Relaxed structures: amorphous Sn80Si15In5 oxide

A learned potential made each cell by melting and quenching, and DFT then relaxed it at 0 K.

A cell of the glass, with its volume free (In2O67Si5Sn27), relaxed in r2SCAN+rVV10:
101
Lattice="10.7857 0 0 0 10.7857 0 0 0 10.7857" pbc="T T T"
O 2.728 0.774 0.028
Sn 9.085 4.713 0.063
O 1.388 8.565 0.05
Sn 5.967 0.313 0.226
Sn 10.433 1.24 0.343
O 3.465 3.293 0.495
O 7.983 6.461 0.46
O 4.345 7.754 0.656
O 7.464 9.843 0.676
Sn 1.677 4.514 0.836
O 10.721 5.351 0.839
O 6.52 2.091 1.065
O 0.93 2.591 1.342
O 9.516 8.562 1.412
O 4.581 10.321 1.437
O 5.526 5.021 1.48
O 0.775 10.755 1.494
O 8.159 4.24 1.85
O 9.116 0.986 1.86
Sn 0.642 8.812 1.997
O 2.671 5.34 2.39
Sn 7.21 6.004 2.377
O 6.683 8.017 2.468
Sn 4.702 8.634 2.542
O 2.597 8.31 2.561
Sn 8.229 9.655 2.645
Sn 7.827 2.344 2.664
Sn 1.535 1.265 2.833
In 4.323 3.918 2.817
O 0.725 6.96 2.796
O 6.996 0.409 3.173
Si 2.42 6.779 3.263
O 3.189 2.196 3.426
O 6.211 3.157 3.633
O 8.763 6.645 3.555
O 0.406 4.303 3.676
O 4.063 6.874 3.748
O 10.061 9.633 3.658
O 2.134 10.438 3.862
O 10.774 1.451 4.13
O 6.551 5.877 4.332
Sn 10.517 6.055 4.317
O 4.779 9.639 4.263
O 8.682 3.274 4.44
O 7.775 9.198 4.73
O 3.817 4.304 4.791
O 1.753 6.65 4.9
Sn 6.252 10.631 5.11
Sn 10.673 3.144 5.202
Sn 4.815 5.963 5.429
Sn 7.75 7.287 5.364
Si 2.318 10.206 5.439
Sn 9.737 10.76 5.365
O 7.958 0.989 5.549
Sn 3.575 2.415 5.457
Sn 7.015 3.003 5.58
O 5.432 1.746 5.732
O 9.779 7.349 5.799
O 2.729 8.742 5.974
O 10.517 4.917 6.133
O 0.841 10.552 6.124
O 1.737 2.713 6.16
O 3.176 0.553 6.258
O 5.89 7.496 6.295
Si 2.253 7.262 6.394
O 5.743 4.486 6.485
O 10.2 1.927 6.806
O 3.436 6.284 6.835
O 6.135 10.162 7.001
O 8.004 6.229 7.202
O 9.413 9.885 7.17
O 7.77 3.445 7.388
O 1.044 7.304 7.525
Sn 1.431 1.213 7.646
Sn 9.99 6.173 7.577
Sn 5.529 8.672 8.069
Sn 6.594 5.149 8.162
Sn 9.195 2.589 8.488
Si 8.58 10.266 8.485
O 1.818 10.205 8.578
O 2.732 2.383 8.667
O 8.01 0.942 8.781
O 3.615 8.102 8.762
O 7.587 8.995 8.844
O 9.851 4.598 8.873
Sn 0.569 8.782 9.02
O 5.981 6.919 9.06
O 0.132 1.591 9.199
O 9.875 7.407 9.232
O 4.847 4.661 9.271
O 5.166 10.022 9.567
O 7.335 4.278 9.833
O 9.732 9.985 9.759
O 5.021 1.886 9.888
Sn 4.078 6.489 9.908
Si 3.369 2.032 10.101
O 2.313 5.672 10.164
Sn 8.434 8.265 10.526
In 3.291 9.556 10.463
O 9.158 2.7 10.564
Sn 5.696 3.62 10.782

A cell of the glass, with its volume free (In2O67Si5Sn27), relaxed in r2SCAN+rVV10:
101
Lattice="10.8241 0 0 0 10.8241 0 0 0 10.8241" pbc="T T T"
O 1.888 8.782 0.028
O 2.811 2.778 0.112
Sn 5.783 9.179 0.396
O 0.097 6.864 0.548
O 0.671 1.304 0.618
Sn 6.826 1.449 0.633
O 8.226 3.004 0.613
O 3.905 5.63 0.553
O 9.698 9.711 0.674
O 3.073 0.135 0.954
O 8.305 5.83 1.22
O 4.137 8.146 1.271
O 5.437 2.837 1.508
Sn 1.174 3.072 1.558
O 5.551 0.09 1.671
Sn 10.189 0.381 1.874
O 8.15 0.729 1.947
Sn 7.015 4.294 1.862
Si 0.669 6.412 2.002
O 6.887 8.655 1.955
Sn 2.463 9.26 1.981
O 1.172 4.917 2.14
Sn 4.113 6.314 2.448
O 2.046 7.248 2.434
Sn 3.979 1.289 2.489
O 10.272 2.482 2.535
O 6.104 5.896 2.639
Sn 8.027 7.215 2.7
O 0.629 9.645 2.661
O 2.376 2.287 2.923
O 10.256 6.637 3.088
In 7.017 10.417 3.254
O 7.603 3.213 3.493
O 3.551 4.74 3.505
O 3.267 10.339 3.557
O 8.718 8.866 3.728
O 4.443 7.724 3.76
O 10 0.443 3.915
O 5.3 1.399 3.95
Sn 9.3 2.288 4.359
O 8.003 6.083 4.407
Sn 10.529 9.402 4.539
O 6.23 9.337 4.852
O 7.645 0.928 4.975
O 10.548 3.973 4.966
Sn 9.946 5.893 4.986
Si 3.58 4.705 5.105
Si 4.963 8.277 5.133
Sn 6.279 2.563 5.187
Si 2.862 10.289 5.212
O 5.166 4.34 5.523
O 1.348 9.876 5.452
O 10.662 7.625 5.636
O 3.118 0.9 5.834
O 2.981 6.02 5.794
O 2.638 3.517 5.911
O 3.79 9.109 5.853
O 7.705 3.654 6.065
O 5.574 7.141 6.141
Sn 7.03 5.551 6.248
O 9.537 9.901 6.316
Sn 7.477 10.073 6.322
O 10.159 1.814 6.42
Sn 0.646 3.267 6.69
O 9.031 5.952 6.788
O 5.451 1.893 6.942
O 7.651 8.21 7.135
Sn 3.483 2.157 7.309
Sn 9.615 7.881 7.484
O 5.756 9.857 7.491
O 7.809 0.69 7.7
O 0.618 4.966 7.685
In 2.726 5.547 7.763
Sn 9.855 0.487 8.041
O 1.606 2.225 8.114
O 6.565 5.899 8.164
Sn 5.77 7.918 8.183
O 3.915 3.889 8.464
O 4.05 6.93 8.491
Sn 5.918 0.714 8.568
O 0.551 7.649 8.553
O 9.378 9.492 8.793
O 3.81 0.859 8.859
O 0.794 10.66 9.089
O 8.922 4.454 9.32
O 9.228 6.959 9.411
O 9.491 1.803 9.5
Sn 0.044 5.713 9.597
O 2.034 5.832 9.749
O 4.492 9.038 9.703
O 5.905 2.284 9.836
Sn 7.605 5.928 9.924
Sn 2.17 0.962 10.061
O 6.624 7.694 10.068
Sn 10.816 8.916 10.113
Si 9.368 3.194 10.249
O 6.795 10.657 10.209
Sn 3.27 7.394 10.27
Sn 4.503 3.807 10.413
O 10.809 3.863 10.738
O 6.267 4.743 10.782

A cell of the glass, with its volume free (In2O67Si5Sn27), relaxed in r2SCAN+rVV10:
101
Lattice="10.8702 0 0 0 10.8702 0 0 0 10.8702" pbc="T T T"
O 2.404 6.829 0.01
Si 3.628 10.465 0.1
Sn 6.169 1.279 0.218
O 4.658 2.695 0.289
O 3.344 8.935 0.523
Sn 2.577 2.452 0.606
Sn 1.211 5.349 0.632
O 2.463 0.477 0.726
O 9.623 2.088 0.945
O 9.98 5.189 0.94
O 9.27 9.463 1.017
O 5.008 10.644 0.991
In 1.545 8.436 1.557
O 2.642 4.335 1.691
O 5.343 7.598 1.667
O 6.458 4.816 1.786
O 6.599 1.654 2.189
O 0.867 6.549 2.272
O 1.382 2.087 2.42
O 8.412 7.038 2.601
Sn 10.149 2.072 2.756
Sn 4.881 9.246 2.799
O 6.937 9.618 2.832
Sn 9.023 9.157 2.915
Sn 10.004 5.803 2.979
Sn 6.471 6.495 2.975
O 0.219 9.18 3.039
Sn 6.252 3.369 3.193
O 2.903 8.788 3.157
O 9.043 0.324 3.296
O 0.072 4.053 3.308
O 4.157 2.967 3.435
Sn 2.136 3.695 3.535
O 8.441 3.09 3.63
Sn 7.078 0.484 3.859
O 4.914 10.82 4.066
O 5.457 7.767 4.26
O 6.203 5.033 4.435
Sn 1.476 8.85 4.651
O 6.277 2.069 4.792
O 8.593 8.512 4.772
O 10.495 1.903 4.858
O 9.228 5.476 4.865
O 0.272 7.294 4.909
Sn 4.238 1.626 5.004
O 2.244 2.297 5.049
O 2.147 5.055 5.011
O 1.546 10.754 5.088
Si 1.018 1.324 5.504
Sn 9.159 3.48 5.491
O 7.598 10.791 5.752
O 3.046 8.605 5.978
Si 8.596 9.515 6.017
Sn 4.908 7.71 6.188
O 4.563 3.193 6.28
O 10.142 9.887 6.342
Sn 10.498 6.118 6.357
O 4.095 5.857 6.532
Sn 5.963 4.631 6.595
Si 2.557 5.255 6.562
O 7.69 3.709 6.747
O 10.696 4.108 6.671
O 3.71 0.82 6.835
O 6.458 6.599 6.959
O 0.829 1.443 7.114
O 5.285 9.421 7.134
O 1.525 6.442 7.189
O 7.862 8.944 7.382
O 2.406 4.019 7.623
Sn 3.372 9.837 7.665
O 9.288 6.479 7.877
O 8.838 1.073 8.017
Sn 4.207 2.417 8.149
In 7.01 10.798 8.123
Sn 10.618 10.79 8.067
O 1.394 9.45 8.158
O 5.349 4.071 8.507
Sn 0.874 3.006 8.6
Sn 7.512 7.346 8.576
O 3.497 7.882 8.694
O 5.751 1.368 8.892
Sn 1.552 7.535 9.079
O 9.786 3.572 9.158
O 9.542 9.606 9.201
O 2.665 2.112 9.313
O 3.896 10.564 9.423
O 0.126 1.25 9.546
O 7.416 5.493 9.555
O 0.469 5.888 9.556
O 6.123 8.233 9.661
Sn 9.4 5.411 9.852
Sn 9.032 1.806 9.975
O 8.861 7.41 10.248
O 7.657 0.253 10.292
Sn 5.987 4.339 10.448
Sn 4.503 7.459 10.52
Si 9.707 8.78 10.536
O 7.34 2.917 10.617
O 1.195 3.591 10.574
O 0.456 8.47 10.628
O 4.527 5.544 10.65

A cell of the glass, with its volume free (In2O67Si5Sn27), relaxed in r2SCAN+rVV10:
101
Lattice="10.9763 0 0 0 10.9763 0 0 0 10.9763" pbc="T T T"
Sn 10.821 8.709 0.114
Sn 4.741 3.814 0.307
O 2.755 4.019 0.43
O 10.607 10.846 0.365
Si 3.051 0.861 0.479
Sn 9.107 1.225 0.498
O 4.421 1.805 0.533
O 5.34 7.527 0.704
O 0.263 4.597 0.775
O 2.653 6.979 0.765
O 8.731 8.697 0.785
O 7.767 5.647 1.021
O 1.68 1.555 1.052
O 7.292 1.416 1.277
O 3.19 10.529 1.392
Sn 9.602 5.358 1.705
O 10.619 7.094 1.839
Sn 1.25 3.269 1.929
O 5.065 4.845 1.923
O 0.783 9.241 1.902
O 10.363 2.069 2.143
Sn 4.082 7.046 2.182
Sn 0.22 0.186 2.306
O 9.191 10.733 2.68
O 8.502 3.957 2.758
Sn 6.83 5.273 2.833
Sn 8.703 8.714 2.759
In 7.064 0.548 3.198
O 5.087 0.764 3.17
O 2.574 3.578 3.342
O 8.494 6.603 3.328
O 4.298 8.834 3.311
O 0.014 4.312 3.401
O 2.484 6.471 3.394
Sn 0.895 7.771 3.352
Sn 3.49 10.687 3.364
O 5.635 6.781 3.473
O 1.615 0.805 3.582
O 7.058 9.404 3.588
Sn 9.519 3.039 4.198
O 10.062 8.518 4.211
O 1.897 9.244 4.265
O 7.649 2.088 4.573
O 6.492 4.454 4.603
Sn 1.746 4.888 4.595
Sn 5.724 8.379 4.771
O 0.414 6.458 4.899
O 10.307 1.449 5.001
Sn 9.373 6.786 5.154
O 5.029 2.356 5.325
Si 6.496 3.037 5.34
O 3.203 0.246 5.421
Sn 1.2 1.223 5.591
O 7.311 7.306 5.632
O 9.278 4.7 5.698
O 1.183 3.322 5.885
O 4.024 7.813 5.942
Sn 2.518 9.241 6.132
O 5.504 9.905 6.084
O 2.917 5.132 6.257
O 0.92 10.444 6.691
Sn 4.302 1.393 6.842
O 6.942 3.116 6.906
O 9.425 7.546 7.008
O 1.769 7.662 7.222
O 2.315 1.64 7.38
Si 9.506 4.623 7.362
O 5.623 5.925 7.413
Sn 3.627 6.598 7.478
Sn 7.421 7.091 7.626
Sn 2.196 3.77 7.675
O 10.826 5.489 7.744
O 9.741 3.099 7.788
O 3.315 10.023 7.818
O 4.199 3.265 7.962
O 7.223 9.068 7.973
O 8.124 5.224 8.085
Sn 5.291 9.69 8.135
O 5.501 0.731 8.248
Sn 6.044 4.158 8.308
Sn 0.046 7.492 8.278
Sn 1.544 10.885 8.655
O 10.905 1.009 8.797
O 2.587 5.489 8.831
O 4.539 7.781 8.968
Si 10.578 2.548 9.084
O 0.987 3.426 9.225
O 9.594 8.56 9.404
O 1.072 9.12 9.464
O 7.009 7.229 9.697
O 2.891 0.588 9.898
O 8.128 0.243 9.992
O 6.215 3.112 10.03
O 5.099 5.402 9.985
Sn 7.795 9.222 9.982
O 0.253 6.807 10.183
Si 5.444 7.009 10.183
O 5.84 9.87 10.156
In 6.13 0.996 10.377
O 9.653 2.764 10.394
Sn 1.745 5.589 10.679

A cell of the glass, with its volume free (O68Si6Sn28), relaxed in r2SCAN+rVV10:
102
Lattice="10.9666 0 0 0 10.9666 0 0 0 10.9666" pbc="T T T"
O 0.088 4.975 0.053
O 3.932 8.019 0.059
O 5.352 10.467 0.264
Sn 0.712 0.277 0.459
O 8.8 3.306 0.666
Si 1.584 4.516 0.664
O 7.358 1.104 0.901
Sn 9.144 5.316 0.906
O 10.128 7.308 1.024
O 6.876 8.58 1.145
O 4.254 2.054 1.184
O 2.338 5.809 1.265
Si 6.361 6.984 1.321
O 10.157 0.6 1.785
Sn 2.988 7.602 1.773
O 1.196 3.517 1.888
O 7.334 5.837 2.012
Sn 6.484 10.526 1.987
Sn 8.7 1.951 2.121
O 5.034 7.003 2.241
O 1.63 0.298 2.268
O 1.31 8.458 2.475
O 4.064 9.43 2.535
Si 4.604 2.306 2.737
O 9.84 5.313 2.778
Sn 10.742 7.33 3.041
O 5.072 3.822 3.055
O 5.693 1.07 3.173
O 8.074 0.332 3.396
O 9.05 8.16 3.433
O 7.654 3.038 3.539
Sn 0.125 0.697 3.603
O 10.13 2.43 3.576
Sn 0.322 4.099 3.58
Sn 3.095 10.844 3.617
O 3.422 1.796 3.709
O 6.497 9.354 3.73
Sn 6.656 4.744 3.78
O 3.263 7.06 4.011
O 0.913 5.989 4.051
Sn 4.908 8.172 4.108
O 5.99 6.458 4.585
Sn 8.31 9.433 4.709
O 1.532 3.053 4.799
O 1.533 0.125 4.892
Sn 7.102 1.49 4.871
O 10.066 10.462 4.859
O 3.636 9.547 5.036
O 0.534 8.171 5.464
O 7.539 5.163 5.644
Sn 2.025 6.873 5.552
O 5.8 2.657 5.738
O 10.588 4.264 5.779
O 7.923 7.888 6.049
O 7.581 10.805 6.05
Si 6.638 6.804 6.129
O 8.563 2.205 6.214
Si 1.15 3.788 6.178
O 5.386 8.05 6.157
Sn 0.517 9.96 6.321
O 2.176 5.082 6.424
O 4.928 0.277 6.746
Sn 8.806 4.149 6.911
Sn 4.037 9.519 6.983
O 10.959 0.845 7.149
O 2.767 7.824 7.212
Sn 8.971 0.592 7.44
O 9.682 9.569 7.396
Sn 5.13 2.061 7.527
O 9.44 6.165 7.453
O 1.631 3.027 7.555
O 2.091 10.342 7.579
O 6.649 6.46 7.751
O 4.641 3.958 7.917
Sn 8.64 7.915 8.057
O 7.284 3.667 8.285
O 10.102 3.71 8.372
Sn 1.506 1.142 8.522
Sn 2.821 4.43 8.609
O 3.417 1.756 8.757
O 1.471 5.947 8.818
O 4.337 9.036 8.866
O 7.35 9.009 9.047
Sn 10.46 5.501 9.111
Sn 6.036 5.144 9.174
O 4.082 5.958 9.175
O 8.577 1.075 9.254
O 5.84 1.447 9.341
Sn 2.852 7.546 9.315
O 10.226 7.626 9.38
O 0.343 1.599 10.028
O 8.588 5.636 10.033
Sn 7.483 2.482 10.099
Sn 5.785 8.746 10.224
O 2.468 0.005 10.439
O 2.407 3.768 10.443
Sn 4.201 1.015 10.509
O 6.186 3.896 10.7
O 6.215 6.717 10.67
O 1.461 8.01 10.672
Si 10.821 8.214 10.782
O 10.513 9.768 10.868

A cell of the glass, with its volume free (In2O67Si5Sn27), relaxed in r2SCAN+rVV10:
101
Lattice="10.9483 0 0 0 10.9483 0 0 0 10.9483" pbc="T T T"
Sn 1.666 4.859 0.219
O 2.589 0.598 0.39
O 9.455 0.931 0.542
Sn 4.455 1.706 0.514
O 4.888 6.554 0.505
Si 3.415 7.301 0.458
O 3.589 8.887 0.701
Sn 5.411 9.712 0.815
O 6.411 2.471 0.888
O 9.375 8.775 0.957
O 3.739 3.517 1.133
O 9.119 3.358 1.302
Sn 5.509 4.523 1.303
O 0.618 10.04 1.252
In 9.062 5.464 1.353
O 2.539 6.343 1.483
Si 1.672 0.219 1.747
O 7.317 10.704 1.679
Sn 8.048 1.651 1.868
O 4.827 0.338 2.011
O 0.895 1.609 2.033
O 7.051 5.697 1.996
O 6.277 8.487 2.084
O 0.927 4.514 2.187
Sn 10.295 8.81 2.69
O 9.856 6.688 2.834
Si 7.157 9.583 2.895
O 2.498 10.536 2.974
O 5.662 3.92 3.214
O 1.101 8.007 3.239
Sn 1.66 2.911 3.296
Sn 1.769 6.022 3.411
O 8.749 1.13 3.579
O 8.478 8.969 3.602
O 3.386 1.977 3.657
O 4.884 6.71 3.709
Sn 6.58 5.628 3.979
Sn 4.426 0.148 4.101
O 2.797 4.399 4.085
O 10.92 10.228 4.068
O 6.322 10.046 4.215
O 8.506 4.985 4.257
Si 9.686 6.06 4.366
O 3.866 9.032 4.465
Sn 1.804 9.425 4.639
O 0.255 5.455 4.746
Sn 4.524 3.233 4.844
O 0.709 2.101 4.854
Si 4.113 7.464 4.895
O 5.525 1.524 5.015
O 2.549 6.994 4.95
Sn 9.93 0.808 5.135
O 5.505 4.82 5.542
O 7.03 6.936 5.514
O 9.687 7.256 5.47
O 2.854 0.013 5.554
In 7.584 8.922 5.695
O 9.099 2.289 6.181
O 9.114 10.155 6.28
O 1.006 8.65 6.381
Sn 1.942 1.522 6.455
O 4.567 7.265 6.453
O 3.513 2.879 6.647
Sn 0.383 6.645 6.584
O 0.328 0.359 6.718
Sn 6.193 5.905 7.086
O 6.383 9.484 7.275
O 2.006 6.003 7.445
O 1.141 3.126 7.495
O 10.159 5.108 7.46
O 6.659 4.031 7.631
Sn 10.574 9.636 7.629
Sn 10.07 3.048 7.656
Sn 3.309 7.235 8.192
O 10.452 7.612 8.226
O 7.626 6.664 8.338
O 3.452 9.191 8.304
O 2.615 1.125 8.451
Sn 2.89 3.15 8.645
O 5.067 6.416 8.729
Sn 7.018 10.337 8.845
O 10.294 1.573 9.002
Sn 9.453 6.041 9.111
O 9.014 9.852 9.074
O 7.346 1.245 9.348
Sn 6.705 3.111 9.312
O 8.904 3.806 9.382
O 0.739 9.961 9.407
O 4.693 2.616 9.607
O 2.953 4.811 9.65
Sn 2.775 10.451 9.594
Sn 6.511 6.804 10.116
O 2.515 7.211 10.076
O 4.856 0.012 10.237
O 6.445 8.863 10.202
O 1.182 3.031 10.546
O 6.455 4.736 10.488
Sn 10.189 2.637 10.655
O 10.719 5.474 10.729
O 8.414 6.646 10.731
Sn 10.127 10.146 10.728
